Relaxed crystal structures

FeP4 (C2221), relaxed in r2SCAN:
{"group": "C222_1", "cell": {"a": 4.989, "b": 10.205, "c": 5.53}, "sites": [["Fe", "4b", 0, 0.1736, 0.25], ["P", "8c", 0.1801, 0.1824, 0.6338], ["P", "8c", 0.2885, 0.0187, 0.1976]]}

VFeP (F-43m), relaxed in r2SCAN:
{"group": "F-43m", "cell": {"a": 5.304}, "sites": [["V", "4a", 0, 0, 0], ["Fe", "4c", 0.25, 0.25, 0.25], ["P", "4b", 0.5, 0.5, 0.5]]}

TaFeP (F-43m), relaxed in r2SCAN:
{"group": "F-43m", "cell": {"a": 5.525}, "sites": [["Ta", "4a", 0, 0, 0], ["Fe", "4c", 0.25, 0.25, 0.25], ["P", "4b", 0.5, 0.5, 0.5]]}

FeAs2P2 (C2221), relaxed in r2SCAN:
{"group": "C222_1", "cell": {"a": 5.234, "b": 10.634, "c": 5.688}, "sites": [["Fe", "4b", 0, 0.1861, 0.25], ["P", "8c", 0.1702, 0.1913, 0.6293], ["As", "8c", 0.2765, 0.0197, 0.2085]]}

FeP4 (P21/c), relaxed in r2SCAN:
{"group": "P2_1/c", "cell": {"a": 4.607, "b": 4.595, "c": 6.842, "beta": 80.47}, "sites": [["Fe", "2a", 0, 0, 0], ["P", "4e", 0.204, 0.3078, 0.7518], ["P", "4e", 0.3752, 0.6571, 0.9133]]}

Ti2FeP2 (I-42d), relaxed in PBE:
{"group": "I-42d", "cell": {"a": 5.279, "c": 10.575}, "sites": [["Fe", "4a", 0, 0, 0], ["P", "8d", 0.2273, 0.25, 0.125], ["Ti", "8d", 0.7031, 0.25, 0.125]]}

FeRuP4 (P21/c), relaxed in r2SCAN:
{"group": "P2_1/c", "cell": {"a": 5.767, "b": 5.785, "c": 5.767, "beta": 121.71}, "sites": [["Fe", "2a", 0, 0, 0], ["Ru", "2d", 0.5, 0, 0.5], ["P", "4e", 0.9252, 0.3684, 0.0906], ["P", "4e", 0.4068, 0.3753, 0.5745]]}

FeNiP4 (Pc), relaxed in r2SCAN:
{"group": "Pc", "cell": {"a": 5.567, "b": 5.549, "c": 5.608, "beta": 113.96}, "sites": [["Fe", "2a", 0.272, 0.7512, 0.286], ["Ni", "2a", 0.7312, 0.7488, 0.7137], ["P", "2a", 0.3236, 0.1166, 0.1692], ["P", "2a", 0.6498, 0.372, 0.8098], ["P", "2a", 0.1669, 0.3802, 0.3696], ["P", "2a", 0.8508, 0.1284, 0.636]]}

FeNiP4 (P21), relaxed in PBE:
{"group": "P2_1", "cell": {"a": 5.572, "b": 5.575, "c": 5.658, "beta": 114.2}, "sites": [["Fe", "2a", 0.2706, 0, 0.0367], ["Ni", "2a", 0.7278, -0.0019, 0.4624], ["P", "2a", 0.3531, 0.365, 0.9483], ["P", "2a", 0.6746, 0.6217, 0.5809], ["P", "2a", 0.1557, 0.6289, 0.1093], ["P", "2a", 0.8419, 0.375, 0.376]]}
